Relaxed structures from a DFT study of these cases:
- bis(ethylcyclopentadienyl)ruthenium adsorbed on a full inhibitor layer of butylamine (bound by BuNH2 → C4H11N*; 1.7 per nm²) on amorphous Si3N4 with 4.3 NH2 and 4.3 NH per nm²
- the reaction N-H* + Ru(EtCp)2 → N-Ru(EtCp)* + EtCpH (Ru(EtCp)2 = bis(ethylcyclopentadienyl)ruthenium) at a full inhibitor layer of butylamine (bound by BuNH2 → C4H11N*; 1.7 per nm²) on amorphous Si3N4 with 4.3 NH2 and 4.3 NH per nm²
- the reaction [C4H10N]H* + Ru(EtCp)2 → [C4H10N]Ru(EtCp)* + EtCpH (Ru(EtCp)2 = bis(ethylcyclopentadienyl)ruthenium) at a full inhibitor layer of butylamine (bound by BuNH2 → C4H11N*; 1.7 per nm²) on amorphous Si3N4 with 4.3 NH2 and 4.3 NH per nm²
- bis(ethylcyclopentadienyl)ruthenium adsorbed on a full inhibitor layer of butylamine (bound by BuNH2 → C4H11N*; 1.7 per nm²), less one molecule per cell, on amorphous Si3N4 with 4.3 NH2 and 4.3 NH per nm²
- the reaction N-H* + Ru(EtCp)2 → N-Ru(EtCp)* + EtCpH (Ru(EtCp)2 = bis(ethylcyclopentadienyl)ruthenium) at a full inhibitor layer of butylamine (bound by BuNH2 → C4H11N*; 1.7 per nm²), less one molecule per cell, on amorphous Si3N4 with 4.3 NH2 and 4.3 NH per nm²
- the reaction [C4H10N]H* + Ru(EtCp)2 → [C4H10N]Ru(EtCp)* + EtCpH (Ru(EtCp)2 = bis(ethylcyclopentadienyl)ruthenium) at a full inhibitor layer of butylamine (bound by BuNH2 → C4H11N*; 1.7 per nm²), less one molecule per cell, on amorphous Si3N4 with 4.3 NH2 and 4.3 NH per nm²

They can include metastable forms and reference structures, such as a clean host or a free molecule. Learned potentials proposed many of the starting structures, and made any amorphous part.

A slab (C18H57N47RuSi31), relaxed in r2SCAN+rVV10 with the first 39 atoms held:
154
Lattice="10.7284 0 0 0.5929 10.8538 0 0 0 27.5" pbc="T T F"
H 2.188 4.547 6
H 5.754 2.33 6.18
H 10.494 4.261 6.169
H 3.997 7.335 6.398
H 6.981 8.052 6.417
H 3.483 2.948 6.589
H 6.258 10.457 6.727
H 5.228 4.859 6.786
Si 1.007 4.577 6.898
H 1.956 8.568 7.009
H 10.335 1.802 7.178
N 3.734 6.919 7.282
Si 5.192 1.868 7.478
N 3.711 2.662 7.536
N 8.811 6.255 7.483
H 2.967 10.382 7.474
N 5.474 0.144 7.553
H 8.732 0.884 7.605
H 11.187 8.916 7.608
N 0.959 6.191 7.706
Si 7.428 7.49 7.714
N 8.138 0.096 7.828
Si 4.791 5.75 7.882
Si 2.231 7.385 7.867
N 10.335 8.554 8.019
N 1.193 3.546 8.275
Si 10.277 6.88 8.401
N 3.258 10.443 8.433
Si 10.619 2.415 8.501
N 6.178 6.616 8.522
Si 6.697 0.455 8.707
N 6.376 2.136 8.839
Si 2.889 3.427 8.774
Si 9.291 9.658 8.783
Si 8.696 4.95 8.914
N 7.897 8.588 8.904
N 9.094 3.269 8.985
N 3.942 4.813 9.137
N 2.371 7.853 9.543
Si 2.198 0.78 9.611
N 0.479 1.085 9.579
Si 3.497 9.246 9.622
Si 7.55 2.989 9.776
N 9.806 5.956 9.777
N 7.282 4.706 9.935
N 3.054 2.231 10.011
N 5.025 8.674 10.027
Si 6.712 8.971 10.103
Si 6.469 6.223 10.226
N 7.019 10.668 10.289
N 9.587 10.437 10.4
N 3.274 10.514 10.815
Si 3.949 5.048 10.852
Si 10.523 0.11 10.967
Si 1.946 7.032 11.127
N 8.082 2.139 11.2
N 5.048 6.251 11.226
N 7.057 7.643 11.177
Si 7.728 0.399 11.264
N 2.328 5.296 11.312
Si 10.016 5.672 11.435
Si 4.735 7.907 11.61
Si 3.617 2.384 11.665
N 4.576 3.747 11.739
N 10.546 4.029 11.722
H 5.58 3.676 11.82
N 11.097 6.948 11.829
N 0.851 9.529 11.774
N 3.057 7.951 12.142
Si 9.537 2.656 12.165
N 10.539 1.244 12.306
Si 4.162 10.574 12.274
N 4.53 1.115 12.392
Si 1.425 4.198 12.383
N 8.641 5.83 12.423
N 2.194 2.647 12.611
H 6.154 9.471 12.645
Si 7.903 7.356 12.688
Si 10.555 8.403 12.675
N 5.17 9.221 12.686
N 7.249 0.211 12.921
Si 2.077 9.213 12.936
H 8.367 5.039 12.99
N 8.967 8.572 13.041
Si 1.279 1.329 13.315
H 8.19 10.127 13.269
Si 5.887 1.083 13.444
N 2.845 10.696 13.398
N 8.965 3.078 13.762
H 5.922 6.647 13.798
H 5.388 3.266 14.033
N 1.229 4.783 14.006
N 6.759 7.182 13.991
N 0.947 8.58 14.036
H 7.051 3.032 14.065
H 0.855 5.723 14.065
N 6.133 2.592 14.156
H 9.64 3.678 14.229
H 8.842 2.252 14.34
H 5.696 9.916 14.545
H 2.06 4.733 14.585
H 1.11 7.875 14.738
H 7.178 6.817 14.838
N 5.222 0.033 14.883
H 3.576 7.978 14.857
H 4.258 0.35 15.037
N 1.007 1.735 14.956
H 5.113 5.277 15.034
H 0.776 2.697 15.168
H 8.572 10.817 15.4
H 0.505 1.083 15.541
H 7.795 9.261 15.505
C 4.306 5.259 15.75
H 9.012 5.484 15.887
C 3.902 7.835 15.894
H 4.986 7.991 15.87
H 7.413 4.722 15.959
C 7.915 10.214 16.035
H 4.009 3.065 16.105
C 5.972 0.035 16.179
C 3.727 4.083 16.323
C 3.633 6.411 16.278
H 3.423 9.875 16.45
H 6.068 1.076 16.493
C 8.247 5.088 16.561
H 10.6 9.864 16.552
H 9.812 8.312 16.703
H 2.141 8.738 16.785
C 3.226 8.858 16.795
H 5.947 10.358 16.91
H 7.477 7.058 17.016
H 8.68 4.228 17.079
C 2.689 4.499 17.211
C 2.627 5.927 17.18
C 9.939 9.279 17.196
C 8.595 9.973 17.376
C 7.788 6.152 17.55
H 1.944 6.539 17.748
H 2.053 3.847 17.79
H 3.568 8.76 17.828
H 8.14 0.073 17.899
Ru 4.593 5.309 17.901
H 7.945 9.364 18.015
H 8.641 6.457 18.171
H 10.44 9.116 18.153
H 6.802 3.489 18.497
C 6.671 5.726 18.451
C 6.329 4.393 18.85
H 5.806 7.69 19.079
C 5.796 6.613 19.157
C 5.258 4.461 19.794
C 4.928 5.837 19.986
H 4.786 3.621 20.28
H 4.163 6.222 20.642

A slab (C18H57N47RuSi31), relaxed in r2SCAN+rVV10 with the first 39 atoms held:
154
Lattice="10.7284 0 0 0.5929 10.8538 0 0 0 27.5" pbc="T T F"
H 2.188 4.547 6
H 5.754 2.33 6.18
H 10.494 4.261 6.169
H 3.997 7.335 6.398
H 6.981 8.052 6.417
H 3.483 2.948 6.589
H 6.258 10.457 6.727
H 5.228 4.859 6.786
Si 1.007 4.577 6.898
H 1.956 8.568 7.009
H 10.335 1.802 7.178
N 3.734 6.919 7.282
Si 5.192 1.868 7.478
N 3.711 2.662 7.536
N 8.811 6.255 7.483
H 2.967 10.382 7.474
N 5.474 0.144 7.553
H 8.732 0.884 7.605
H 11.187 8.916 7.608
N 0.959 6.191 7.706
Si 7.428 7.49 7.714
N 8.138 0.096 7.828
Si 4.791 5.75 7.882
Si 2.231 7.385 7.867
N 10.335 8.554 8.019
N 1.193 3.546 8.275
Si 10.277 6.88 8.401
N 3.258 10.443 8.433
Si 10.619 2.415 8.501
N 6.178 6.616 8.522
Si 6.697 0.455 8.707
N 6.376 2.136 8.839
Si 2.889 3.427 8.774
Si 9.291 9.658 8.783
Si 8.696 4.95 8.914
N 7.897 8.588 8.904
N 9.094 3.269 8.985
N 3.942 4.813 9.137
N 2.371 7.853 9.543
Si 2.202 0.781 9.612
N 0.483 1.083 9.578
Si 3.499 9.245 9.621
Si 7.538 2.995 9.789
N 9.812 5.955 9.776
N 7.291 4.713 9.937
N 3.055 2.234 10.013
N 5.025 8.666 10.034
Si 6.715 8.967 10.104
Si 6.469 6.217 10.23
N 7.018 10.665 10.288
N 9.588 10.435 10.401
Si 3.968 5.034 10.844
N 3.281 10.515 10.815
Si 10.527 0.108 10.963
Si 1.952 7.032 11.127
N 8.096 2.137 11.204
N 7.062 7.637 11.177
Si 7.727 0.398 11.261
N 2.347 5.3 11.315
N 5.054 6.242 11.252
Si 10.027 5.669 11.431
N 4.666 3.694 11.609
Si 4.734 7.903 11.618
Si 3.645 2.379 11.654
N 10.566 4.026 11.712
N 11.102 6.946 11.832
N 0.853 9.527 11.771
N 3.057 7.951 12.149
Si 9.554 2.653 12.154
N 10.557 1.244 12.303
Si 4.169 10.572 12.274
N 4.538 1.109 12.406
H 5.266 3.856 12.408
Si 1.446 4.195 12.373
N 8.661 5.825 12.432
N 2.224 2.65 12.621
H 6.159 9.47 12.636
Si 7.905 7.345 12.686
Si 10.554 8.402 12.673
N 5.176 9.217 12.691
N 7.241 0.203 12.912
H 8.325 5.012 12.928
Si 2.076 9.215 12.936
N 8.965 8.561 13.05
Si 1.296 1.33 13.309
H 8.197 10.132 13.273
N 2.852 10.694 13.399
Si 5.893 1.081 13.461
N 9.01 3.076 13.767
H 5.946 6.569 13.773
N 1.241 4.794 13.996
H 0.873 5.739 14.026
N 6.749 7.149 13.981
N 0.939 8.592 14.034
H 7.142 2.992 14.062
N 6.212 2.578 14.159
H 9.684 3.703 14.2
H 8.947 2.246 14.348
H 5.63 9.931 14.489
H 2.07 4.757 14.578
H 7.178 6.791 14.825
H 1.095 7.906 14.754
N 5.173 0.032 14.874
H 5.671 2.994 14.904
H 4.78 5.202 14.872
H 4.209 0.356 15.015
N 1.025 1.733 14.957
H 3.486 7.928 15.098
H 0.762 2.689 15.161
H 7.806 9.322 15.384
H 7.928 0.055 15.505
H 0.52 1.071 15.53
H 3.572 2.892 15.602
H 8.167 5.017 15.631
C 4.317 5.004 15.829
C 7.861 10.208 16.029
C 3.531 8.225 16.148
C 3.707 3.769 16.22
H 3.759 9.292 16.182
C 6.479 10.81 16.185
H 10.444 5.787 16.262
H 5.541 7.494 16.388
H 9.773 8.301 16.521
H 5.914 0.967 16.595
H 7.498 2.511 16.61
H 2.538 8.091 16.585
C 8.357 5.331 16.662
H 8.06 6.383 16.743
H 10.544 9.86 16.685
H 5.869 10.19 16.849
H 10.175 4.16 16.882
C 4.172 5.943 16.9
C 4.572 7.383 16.885
C 9.851 5.201 16.965
C 9.848 9.174 17.173
C 8.481 9.819 17.364
C 7.219 3.122 17.457
C 3.175 3.941 17.532
Ru 5.344 4.253 17.61
C 7.524 4.513 17.594
C 3.456 5.277 17.947
H 4.691 7.731 17.916
H 7.811 9.121 17.881
H 10.076 5.542 17.977
H 8.567 10.701 18.011
H 2.639 3.195 18.097
H 10.283 8.861 18.124
C 6.507 2.695 18.62
H 6.148 1.698 18.824
C 6.994 4.939 18.852
H 3.179 5.721 18.892
H 7.064 5.94 19.251
C 6.365 3.823 19.483
H 5.876 3.828 20.445

A slab (C4H39N47Si31), relaxed in r2SCAN+rVV10 with the first 39 atoms held:
121
Lattice="10.7284 0 0 0.5929 10.8538 0 0 0 25" pbc="T T F"
H 2.188 4.547 6
H 5.754 2.33 6.18
H 10.494 4.261 6.169
H 3.997 7.335 6.398
H 6.981 8.052 6.418
H 3.483 2.948 6.589
H 6.258 10.457 6.727
H 5.228 4.859 6.786
Si 1.007 4.577 6.898
H 1.956 8.568 7.009
H 10.335 1.802 7.179
N 3.734 6.919 7.282
Si 5.192 1.868 7.478
N 3.711 2.662 7.536
N 8.811 6.255 7.483
H 2.967 10.382 7.474
N 5.474 0.144 7.553
H 8.732 0.884 7.606
H 11.187 8.916 7.608
N 0.959 6.191 7.706
Si 7.428 7.49 7.714
N 8.138 0.096 7.828
Si 4.791 5.75 7.882
Si 2.231 7.385 7.867
N 10.335 8.554 8.019
N 1.193 3.546 8.275
Si 10.277 6.88 8.401
N 3.258 10.443 8.433
Si 10.619 2.415 8.501
N 6.178 6.616 8.522
Si 6.697 0.455 8.707
N 6.376 2.136 8.839
Si 2.889 3.427 8.774
Si 9.291 9.658 8.783
Si 8.696 4.95 8.914
N 7.897 8.588 8.904
N 9.094 3.269 8.985
N 3.942 4.813 9.137
N 2.371 7.853 9.543
Si 2.201 0.781 9.612
N 0.483 1.081 9.573
Si 3.499 9.246 9.625
Si 7.54 2.994 9.783
N 9.807 5.958 9.778
N 7.287 4.711 9.931
N 3.056 2.232 10.013
N 5.025 8.667 10.033
Si 6.714 8.969 10.105
Si 6.471 6.219 10.23
N 7.021 10.667 10.289
N 9.592 10.43 10.398
Si 3.963 5.039 10.843
N 3.279 10.518 10.821
Si 10.529 0.106 10.961
Si 1.95 7.031 11.127
N 8.09 2.139 11.197
N 5.057 6.24 11.249
N 7.059 7.642 11.183
Si 7.736 0.401 11.255
N 2.34 5.296 11.309
Si 10.017 5.674 11.434
N 4.633 3.701 11.629
Si 4.739 7.901 11.62
Si 3.634 2.372 11.66
N 10.554 4.034 11.727
N 11.1 6.946 11.834
N 0.855 9.531 11.786
N 3.059 7.949 12.146
Si 9.539 2.656 12.158
H 5.418 3.822 12.246
N 10.544 1.249 12.288
Si 4.164 10.572 12.286
N 4.533 1.11 12.422
Si 1.44 4.188 12.367
N 8.634 5.825 12.418
N 2.205 2.636 12.612
H 6.155 9.472 12.633
Si 7.903 7.354 12.696
Si 10.56 8.4 12.683
N 5.172 9.22 12.688
N 7.266 0.207 12.909
Si 2.081 9.206 12.947
H 8.384 5.045 13.009
N 8.971 8.566 13.053
Si 1.264 1.318 13.306
H 8.214 10.128 13.263
Si 5.908 1.066 13.449
N 2.847 10.695 13.416
N 8.991 3.059 13.771
H 6.001 6.557 13.928
N 1.273 4.782 14.001
H 0.912 5.729 14.044
N 6.779 7.199 14.021
N 0.954 8.571 14.042
H 7.103 2.997 14.113
N 6.182 2.555 14.189
H 9.647 3.7 14.211
H 5.427 3.207 14.33
H 8.975 2.227 14.354
H 2.136 4.753 14.531
H 5.857 9.846 14.551
H 1.108 7.885 14.762
N 0.828 1.667 14.932
H 7.238 7.038 14.908
N 5.888 10.824 14.883
H 4.306 0.199 15.023
H 0.817 2.638 15.214
H 8.029 0.22 15.399
H 8.062 9.432 15.549
H 1.233 1.076 15.64
C 8.051 10.406 16.051
C 6.032 0.05 16.184
H 6.005 1.092 16.505
H 10.745 10.408 16.567
H 10.164 8.775 16.814
H 6.075 10.297 16.908
C 10.17 9.777 17.248
C 8.75 10.305 17.4
H 8.173 0.438 17.878
H 8.175 9.649 18.065
H 10.687 9.734 18.208

A slab (C18H57N47RuSi31), relaxed in r2SCAN+rVV10 with the first 39 atoms held:
154
Lattice="10.7284 0 0 0.5929 10.8538 0 0 0 27.5" pbc="T T F"
H 2.188 4.547 6
H 5.754 2.33 6.18
H 10.494 4.261 6.169
H 3.997 7.335 6.398
H 6.981 8.052 6.417
H 3.483 2.948 6.589
H 6.258 10.457 6.727
H 5.228 4.859 6.786
Si 1.007 4.577 6.898
H 1.956 8.568 7.009
H 10.335 1.802 7.178
N 3.734 6.919 7.282
Si 5.192 1.868 7.478
N 3.711 2.662 7.536
N 8.811 6.255 7.483
H 2.967 10.382 7.474
N 5.474 0.144 7.553
H 8.732 0.884 7.605
H 11.187 8.916 7.608
N 0.959 6.191 7.706
Si 7.428 7.49 7.714
N 8.138 0.096 7.828
Si 4.791 5.75 7.882
Si 2.231 7.385 7.867
N 10.335 8.554 8.019
N 1.193 3.546 8.275
Si 10.277 6.88 8.401
N 3.258 10.443 8.433
Si 10.619 2.415 8.501
N 6.178 6.616 8.522
Si 6.697 0.455 8.707
N 6.376 2.136 8.839
Si 2.889 3.427 8.774
Si 9.291 9.658 8.783
Si 8.696 4.95 8.914
N 7.897 8.588 8.904
N 9.094 3.269 8.985
N 3.942 4.813 9.137
N 2.371 7.853 9.543
Si 2.204 0.78 9.612
N 0.485 1.077 9.565
Si 3.504 9.246 9.626
Si 7.538 2.995 9.785
N 9.809 5.953 9.772
N 7.296 4.715 9.947
N 3.048 2.237 10.019
N 5.031 8.664 10.032
Si 6.718 8.971 10.108
Si 6.471 6.221 10.232
N 7.022 10.668 10.29
N 9.592 10.428 10.394
Si 3.973 5.033 10.847
N 3.289 10.52 10.82
Si 10.529 0.107 10.948
Si 1.962 7.032 11.126
N 8.096 2.138 11.192
N 7.062 7.642 11.191
Si 7.739 0.4 11.255
N 2.357 5.299 11.341
N 5.061 6.239 11.254
Si 10.029 5.677 11.425
N 4.654 3.688 11.612
Si 4.749 7.905 11.621
Si 3.628 2.378 11.666
N 10.563 4.033 11.71
N 11.104 6.958 11.8
N 0.863 9.547 11.787
Si 9.547 2.659 12.143
N 3.07 7.954 12.135
N 10.544 1.253 12.268
Si 4.169 10.574 12.291
N 4.526 1.117 12.431
H 5.317 3.838 12.359
Si 1.441 4.208 12.396
N 8.688 5.847 12.465
N 2.198 2.648 12.632
Si 7.924 7.371 12.701
Si 10.583 8.4 12.675
N 5.176 9.223 12.693
H 6.158 9.476 12.658
N 7.264 0.214 12.906
H 8.268 5.018 12.861
Si 2.09 9.202 12.938
N 8.997 8.577 13.051
Si 1.248 1.309 13.293
H 8.216 10.148 13.277
Si 5.914 1.092 13.442
N 2.844 10.697 13.412
N 9.005 3.046 13.763
H 11.009 5.426 13.901
H 5.995 6.622 13.934
N 1.16 4.913 13.986
N 6.798 7.23 14.026
N 0.995 8.503 14.034
N 6.214 2.593 14.125
H 7.15 3.006 14.087
H 9.615 3.726 14.205
H 9.027 2.214 14.346
H 3.964 5.388 14.285
H 5.48 3.189 14.479
H 1.254 7.635 14.488
H 5.925 9.879 14.608
H 2.98 3.002 14.786
N 5.316 0.014 14.9
N 0.773 1.595 14.923
H 7.258 7.036 14.906
H 4.317 0.21 15.02
H 0.774 2.548 15.268
C 3.908 4.954 15.28
H 8.02 0.387 15.419
C 3.389 3.662 15.541
H 1.222 0.981 15.586
H 8.15 9.588 15.725
Ru 1.787 5.168 15.804
H 5.979 5.229 15.804
H 10.266 6.993 15.939
C 8.073 10.606 16.127
C 6.03 0.184 16.206
C 4.994 5.232 16.3
H 5.952 1.238 16.473
C 10.982 6.491 16.577
H 1.991 7.924 16.614
H 10.156 0.097 16.727
C 4.005 3.18 16.777
H 4.919 6.207 16.791
C 1.573 6.976 16.921
H 10.329 9.278 17.048
H 6.088 10.445 16.954
H 9.971 4.581 17.123
C 4.914 4.058 17.243
C 10.828 5.233 17.215
H 3.755 2.237 17.253
C 10.216 10.297 17.42
H 1.233 2.165 17.519
C 8.746 10.689 17.492
C 2.161 6.037 17.823
H 8.057 0.857 17.879
C 1.275 4.945 17.991
H 6.832 3.921 18.135
H 8.219 10.041 18.202
H 3.138 6.114 18.275
H 10.476 2.593 18.359
H 10.695 10.359 18.399
C 0.828 2.489 18.478
C 5.778 3.92 18.45
H 5.596 2.945 18.913
C 1.481 3.791 18.919
H 2.557 3.641 19.048
H 5.777 6.014 19.062
H 1.002 1.698 19.209
C 5.589 5.027 19.493
H 1.094 4.077 19.906
H 4.572 5.021 19.89
H 6.278 4.895 20.328

A slab (C11H47N47RuSi31), relaxed in r2SCAN+rVV10 with the first 39 atoms held:
137
Lattice="10.7284 0 0 0.5929 10.8538 0 0 0 27.5" pbc="T T F"
H 2.188 4.547 6
H 5.754 2.33 6.18
H 10.494 4.261 6.169
H 3.997 7.335 6.398
H 6.981 8.052 6.417
H 3.483 2.948 6.589
H 6.258 10.457 6.727
H 5.228 4.859 6.786
Si 1.007 4.577 6.898
H 1.956 8.568 7.009
H 10.335 1.802 7.178
N 3.734 6.919 7.282
Si 5.192 1.868 7.478
N 3.711 2.662 7.536
N 8.811 6.255 7.483
H 2.967 10.382 7.474
N 5.474 0.144 7.553
H 8.732 0.884 7.605
H 11.187 8.916 7.608
N 0.959 6.191 7.706
Si 7.428 7.49 7.714
N 8.138 0.096 7.828
Si 4.791 5.75 7.882
Si 2.231 7.385 7.867
N 10.335 8.554 8.019
N 1.193 3.546 8.275
Si 10.277 6.88 8.401
N 3.258 10.443 8.433
Si 10.619 2.415 8.501
N 6.178 6.616 8.522
Si 6.697 0.455 8.707
N 6.376 2.136 8.839
Si 2.889 3.427 8.774
Si 9.291 9.658 8.783
Si 8.696 4.95 8.914
N 7.897 8.588 8.904
N 9.094 3.269 8.985
N 3.942 4.813 9.137
N 2.371 7.853 9.543
Si 2.199 0.777 9.607
N 0.481 1.083 9.582
Si 3.498 9.244 9.626
Si 7.545 2.993 9.772
N 9.809 5.956 9.778
N 7.278 4.706 9.924
N 3.07 2.219 9.99
N 5.027 8.677 10.042
Si 6.715 8.97 10.107
Si 6.47 6.223 10.229
N 7.022 10.669 10.29
N 9.585 10.431 10.4
N 3.271 10.515 10.82
Si 3.946 5.053 10.853
Si 10.519 0.101 10.959
Si 1.949 7.034 11.133
N 8.076 2.145 11.201
N 5.053 6.249 11.233
N 7.059 7.645 11.185
Si 7.73 0.402 11.261
N 2.327 5.302 11.32
Si 10.029 5.67 11.437
Si 3.634 2.373 11.633
Si 4.747 7.904 11.63
N 4.577 3.742 11.717
N 10.561 4.026 11.717
N 11.099 6.956 11.834
N 0.851 9.538 11.796
H 5.574 3.7 11.857
Si 9.533 2.676 12.148
N 3.062 7.959 12.145
N 10.51 1.244 12.296
Si 4.175 10.573 12.272
N 4.545 1.113 12.375
Si 1.446 4.198 12.418
N 8.627 5.819 12.39
N 2.192 2.604 12.544
Si 7.906 7.345 12.696
Si 10.557 8.398 12.697
N 5.173 9.226 12.705
H 6.159 9.465 12.679
N 7.26 0.228 12.922
Si 2.084 9.209 12.947
H 8.436 5.069 13.04
N 8.965 8.566 13.068
Si 1.274 1.311 13.217
H 8.194 10.147 13.282
Si 5.899 1.112 13.425
N 2.853 10.709 13.407
N 8.986 3.113 13.751
H 6.029 6.466 13.9
H 7.011 3.129 13.966
H 5.341 3.271 14.047
N 1.392 4.694 14.045
N 6.771 7.148 14.002
N 6.131 2.639 14.111
N 0.96 8.579 14.053
H 9.634 3.731 14.235
H 1.345 5.699 14.178
H 8.701 2.348 14.35
H 5.722 9.978 14.593
H 1.127 7.854 14.734
N 5.241 0.106 14.895
N 0.932 1.813 14.876
H 7.211 7.029 14.904
H 4.279 0.432 15.04
H 10.695 2.088 15.012
H 7.985 0.314 15.401
H 1.127 1.061 15.528
Ru 2.161 3.598 15.551
H 8.002 9.533 15.563
C 8 10.511 16.059
C 5.99 0.18 16.189
H 4.95 3.504 16.272
H 3.708 5.912 16.314
H 5.983 1.226 16.5
H 10.704 10.663 16.637
C 3.963 3.698 16.667
C 3.303 4.979 16.678
H 10.197 8.995 16.747
H 9.93 3.253 16.846
H 6.025 10.448 16.925
C 3.121 2.736 17.308
C 2.008 4.77 17.253
C 10.142 9.959 17.256
H 1.245 5.526 17.38
C 8.697 10.413 17.41
H 3.354 1.693 17.476
C 1.882 3.372 17.632
H 8.069 0.533 17.912
C 10.089 3.307 17.926
H 0.735 1.651 18.088
H 8.152 9.715 18.055
H 10.013 4.357 18.211
H 10.644 9.874 18.221
C 0.717 2.724 18.311
H 9.28 2.771 18.424
H 0.845 2.805 19.398

A slab (C4H39N47Si31), relaxed in r2SCAN+rVV10 with the first 39 atoms held:
121
Lattice="10.7284 0 0 0.5929 10.8538 0 0 0 25" pbc="T T F"
H 2.188 4.547 6
H 5.754 2.33 6.18
H 10.494 4.261 6.169
H 3.997 7.335 6.398
H 6.981 8.052 6.418
H 3.483 2.948 6.589
H 6.258 10.457 6.727
H 5.228 4.859 6.786
Si 1.007 4.577 6.898
H 1.956 8.568 7.009
H 10.335 1.802 7.179
N 3.734 6.919 7.282
Si 5.192 1.868 7.478
N 3.711 2.662 7.536
N 8.811 6.255 7.483
H 2.967 10.382 7.474
N 5.474 0.144 7.553
H 8.732 0.884 7.606
H 11.187 8.916 7.608
N 0.959 6.191 7.706
Si 7.428 7.49 7.714
N 8.138 0.096 7.828
Si 4.791 5.75 7.882
Si 2.231 7.385 7.867
N 10.335 8.554 8.019
N 1.193 3.546 8.275
Si 10.277 6.88 8.401
N 3.258 10.443 8.433
Si 10.619 2.415 8.501
N 6.178 6.616 8.522
Si 6.697 0.455 8.707
N 6.376 2.136 8.839
Si 2.889 3.427 8.774
Si 9.291 9.658 8.783
Si 8.696 4.95 8.914
N 7.897 8.588 8.904
N 9.094 3.269 8.985
N 3.942 4.813 9.137
N 2.371 7.853 9.543
Si 2.197 0.78 9.611
N 0.48 1.084 9.574
Si 3.495 9.248 9.627
Si 7.548 2.991 9.772
N 9.803 5.956 9.777
N 7.282 4.708 9.934
N 3.054 2.23 10.011
N 5.023 8.675 10.031
Si 6.711 8.974 10.105
Si 6.471 6.226 10.229
N 7.018 10.67 10.288
N 9.587 10.433 10.395
N 3.266 10.519 10.824
Si 3.949 5.045 10.851
Si 10.526 0.098 10.956
Si 1.948 7.029 11.115
N 8.078 2.143 11.197
N 5.05 6.248 11.227
N 7.056 7.652 11.19
Si 7.732 0.401 11.256
N 2.325 5.292 11.298
Si 10.012 5.676 11.435
Si 4.732 7.904 11.616
Si 3.603 2.378 11.671
N 4.563 3.743 11.749
N 10.544 4.037 11.729
H 5.567 3.662 11.818
N 11.098 6.951 11.811
N 0.857 9.525 11.774
N 3.052 7.949 12.131
Si 9.53 2.662 12.16
N 10.519 1.242 12.287
Si 4.147 10.569 12.291
N 4.514 1.111 12.415
Si 1.427 4.205 12.385
N 8.633 5.841 12.422
N 2.173 2.633 12.611
H 6.138 9.477 12.639
Si 7.905 7.37 12.706
Si 10.564 8.384 12.675
N 5.158 9.22 12.692
N 7.255 0.205 12.906
H 8.371 5.058 13.006
Si 2.073 9.188 12.95
N 8.983 8.577 13.064
Si 1.236 1.31 13.299
H 8.203 10.126 13.26
Si 5.895 1.072 13.439
N 2.824 10.687 13.427
N 8.991 3.075 13.773
H 5.977 6.621 13.915
H 5.425 3.276 14.007
N 1.294 4.818 14.004
N 6.785 7.22 14.037
N 0.999 8.408 14.035
H 7.079 2.988 14.098
H 1.074 5.809 14.087
N 6.143 2.578 14.153
H 9.621 3.748 14.202
H 8.965 2.259 14.377
H 2.122 4.639 14.56
H 5.922 9.841 14.59
N 0.784 1.616 14.937
H 7.256 6.945 14.891
H 0.708 8.904 14.867
N 5.909 10.829 14.888
H 4.319 0.17 15.021
H 0.628 2.588 15.176
H 8.032 0.265 15.37
H 1.423 1.208 15.606
H 8.089 9.482 15.651
C 8.072 10.493 16.077
C 6.046 0.125 16.187
H 6.005 1.181 16.456
H 10.769 10.601 16.564
H 6.095 10.398 16.937
H 10.229 8.961 16.956
C 10.218 10 17.294
C 8.787 10.507 17.422
H 8.197 0.674 17.822
H 8.235 9.893 18.143
H 10.749 10.049 18.247
